Relaxed structures from a DFT study of an O vacancy near the interface of amorphous Al2O3 on amorphous InGaZnO4

They can include metastable forms and reference structures, such as a clean host or a free molecule. Learned potentials proposed many of the starting structures, and made any amorphous part.

A reaction's end (Al52Ga20HIn20O157Zn20, charge +1), relaxed in HSE06:
270
Lattice="11 0 0 0 11 0 0 0 25.6374" pbc="T T T"
O 7.576 9.473 0.22
O 0.268 9.92 0.233
Ga 8.317 3.763 0.293
In 2.599 3.961 0.474
O 5.706 7.203 0.645
Zn 6.927 0.238 0.668
Zn 3.542 0.565 0.666
In 9.408 9.091 1.032
Ga 5.692 5.317 1.057
O 8.996 5.335 1.074
In 10.963 6.148 1.15
In 3.586 7.529 1.051
O 1.401 7.723 1.123
O 5.832 3.232 1.171
O 3.84 5.404 1.296
O 3.049 2.23 1.642
O 9.087 2.694 1.608
Zn 10.995 2.902 1.603
O 3.333 9.833 1.583
O 0.394 0.972 1.724
Zn 1.456 9.661 1.824
O 0.913 4.482 2.204
O 5.81 0.303 2.344
O 9.635 7.559 2.513
O 8.78 10.595 2.462
Ga 5.793 2.13 2.57
O 6.37 5.582 2.855
Zn 8.432 5.824 2.905
Ga 10.344 0.322 3.062
O 4.279 7.724 3.064
Ga 2.814 2.049 3.435
Zn 8.835 2.886 3.501
O 0.382 9.751 3.482
In 4.251 9.907 3.459
O 1.025 6.735 3.716
O 7.147 2.087 3.819
O 4.574 2.689 3.882
Zn 4.953 4.706 3.939
Ga 10.718 8.009 3.942
Ga 1.327 4.892 3.974
O 2.891 0.379 4.128
In 7.338 10.94 4.102
Zn 2.846 7.145 4.228
O 9.278 4.573 4.262
In 5.987 7.357 4.265
O 1.644 3.026 4.428
O 10.109 1.486 4.475
O 5.986 9.419 4.451
O 3.183 5.214 4.571
O 7.863 6.938 4.983
Zn 1.586 10.222 5.007
O 2.931 8.857 5.096
Ga 5.63 2.442 5.511
O 6.09 4.247 5.53
O 8.699 10.101 5.473
Zn 0.099 3.02 5.704
O 10.589 8.166 5.741
O 6.542 0.943 5.95
O 0.826 4.947 5.891
In 8.181 5.046 5.915
O 5.032 6.867 6.113
In 9.733 0.57 6.43
In 2.761 4.083 6.38
In 8.607 8.257 6.53
O 4.072 2.354 6.619
Zn 0.23 6.58 6.695
O 0.809 10.803 6.715
In 3.838 8.332 6.885
Zn 2.648 0.982 7.141
O 9.719 2.613 7.058
O 1.463 2.645 7.305
Zn 5.571 5.401 7.349
O 9.34 6.333 7.347
O 4.102 10.427 7.277
O 1.695 7.742 7.571
In 6.307 10.82 7.622
O 7.385 4.44 7.741
O 7.026 8.834 7.779
Ga 0.788 9.35 7.88
O 8.382 0.445 8.089
O 3.93 4.523 8.066
In 8.001 2.552 8.417
Ga 4.321 2.714 8.602
O 10.102 9.097 8.627
O 6.01 1.926 8.706
In 0.149 3.023 8.868
Zn 8.463 5.546 8.967
O 4.16 8.341 8.987
O 3.261 1.158 9.147
Ga 3.838 10.243 9.162
O 5.893 6.107 9.26
O 1.93 9.792 9.341
Zn 2.245 7.685 9.525
O 10.927 1.098 9.595
O 9.289 3.779 9.65
In 6.257 8.152 9.598
O 5.662 10.364 9.733
In 9.337 10.873 9.874
Ga 9.972 7.924 10.121
Zn 1.619 0.492 10.241
O 8.306 7.091 10.179
Ga 4.647 5.275 10.314
O 4.307 3.442 10.412
O 1.305 3.853 10.435
O 0.502 6.989 10.357
Zn 6.085 1.149 10.547
O 8.04 1.372 10.594
O 3.201 6.472 10.722
O 9.762 9.387 11.3
Ga 2.759 2.988 11.396
In 8.811 2.938 11.638
H 0.294 3.381 11.643
In 1.435 5.642 11.681
O 1.995 1.393 11.849
Zn 7.463 6.346 11.92
O 5.914 8.474 11.946
O 3.387 9.335 11.874
O 5.409 5.908 11.972
Ga 4.262 7.529 11.974
O 5.21 1.209 12.239
O 10.69 3.182 12.401
O 8.126 4.658 12.448
Zn 4.955 10.323 12.49
O 2.832 4.328 12.618
Ga 9.807 8.813 13.068
O 8.28 7.708 13.168
Ga 0.736 1.131 13.266
O 0.567 8.132 13.352
Ga 2.289 9.047 13.364
Zn 4.424 4.903 13.468
O 0.401 5.489 13.488
O 3.268 7.271 13.473
O 7.848 2.187 13.566
Ga 5.982 2.015 13.668
Ga 6.719 8.432 13.783
O 5.93 3.812 14.02
O 1.569 10.646 13.985
Al 7.785 4.076 14.087
O 6.26 10.18 14.07
Al 0.071 3.894 14.17
O 1.169 2.533 14.338
Al 0.613 6.825 14.587
O 9.477 9.777 14.555
In 9.426 0.959 14.705
O 9.431 3.744 14.894
O 7.501 5.562 15.08
O 3.168 9.159 15.104
O 5.796 7.593 15.229
Al 3.662 7.45 15.325
O 5.398 1.448 15.365
O 4.189 5.677 15.369
O 1.985 6.681 15.624
O 10.218 7.141 15.582
Al 2.023 10.369 15.73
Al 6.236 10.918 15.68
O 3.141 3.387 15.877
Al 5.878 5.685 15.88
O 0.707 4.272 16.007
Al 9.893 8.889 16.022
Al 1.472 2.504 16.113
Al 2.495 5.013 16.101
Al 8.659 6.449 16.117
O 7.892 0.322 16.167
O 2.295 0.969 16.326
Al 4.66 2.737 16.43
O 8.26 8.21 16.416
O 0.492 9.604 16.392
O 10.639 1.884 16.556
Al 9.826 3.517 16.715
O 5.801 4.083 16.801
O 5.578 9.728 16.796
Al 6.576 8.211 16.951
O 8.956 5.101 17.238
O 8.119 2.771 17.278
O 3.963 7.625 17.286
O 6.698 6.388 17.386
Al 7.322 4.274 17.669
O 2.755 10.109 17.657
Al 7.957 1.103 17.762
Al 4.226 9.271 17.841
O 4.356 1.89 17.925
O 2.518 5.214 17.86
O 1.615 2.594 18.073
Al 1 9.554 18.113
Al 2.677 1.038 18.155
Al 2.765 6.857 18.375
O 10.373 3.51 18.524
O 6.538 0.502 18.637
Al 10.94 1.771 18.59
O 1.409 7.923 18.59
O 10.241 9.075 18.626
O 9.377 0.777 18.741
Al 1.187 4.291 18.689
O 6.769 8.481 18.729
O 0.934 0.199 18.821
O 0.153 5.737 18.938
Al 9.496 5.035 19.24
Al 7.237 6.77 19.172
O 8.973 6.815 19.343
Al 10.725 7.425 19.315
O 7.49 4.726 19.362
Al 5.164 1.48 19.471
O 4.575 9.324 19.625
Al 9.507 10.291 19.675
Al 6.411 9.95 19.801
O 3.388 0.855 19.876
O 3.504 6.716 19.968
O 0.495 1.915 20.427
O 1.918 4.241 20.374
O 5.983 6.379 20.369
O 6.006 2.788 20.459
O 8.019 10.163 20.519
Al 0.994 0.204 20.718
Al 6.175 4.611 20.804
Al 4.879 7.755 20.751
O 5.607 0.335 20.877
O 2.077 9.756 20.854
Al 3.776 10.443 20.948
O 9.792 4.7 20.969
O 0.123 7.469 21.04
Al 2.982 5.471 21.093
O 10.465 10.386 21.098
Al 1.322 2.987 21.485
O 6.226 8.778 21.46
O 4.41 4.566 21.658
Al 6.62 1.652 21.817
Al 0.087 5.77 21.833
Al 1.677 8.176 21.786
O 3.638 8.263 21.999
Al 7.612 9.616 22.144
O 1.857 6.29 22.173
O 8.276 2.342 22.253
O 7.203 4.849 22.318
Al 8.882 4.189 22.401
O 1.013 0.483 22.533
O 2.717 2.446 22.502
O 0.478 3.979 22.644
O 3.886 10.933 22.752
Al 4.168 3.348 22.915
Al 10.625 10.25 22.875
O 7.016 0.106 23.014
O 9.079 9.076 22.995
O 5.624 2.369 23.132
O 9.817 5.929 23.113
Al 2.485 0.846 23.301
O 0.785 8.872 23.281
O 5.053 6.472 23.607
Al 4.163 7.934 23.629
Al 6.594 5.767 23.711
Al 5.368 10.851 23.73
Al 9.303 7.46 23.76
Al 8.703 1.716 23.868
O 10.004 0.535 24.182
O 9.325 3.539 24.201
O 7.602 7.168 24.189
O 5.377 9.145 24.241
Al 0.11 3.938 24.326
O 4.082 3.479 24.678
O 2.844 8.062 24.761
O 2.147 0.535 24.959
Al 5.727 2.643 25.024
Al 1.054 8.408 25.011
O 6.706 4.623 25.108
O 5.204 0.814 25.231
O 7.511 1.964 25.183
O 1.012 5.131 25.232
O 10.284 7.669 25.228
Al 6.565 8.222 25.18
O 0.585 2.576 25.332
Al 0.441 0.751 25.486
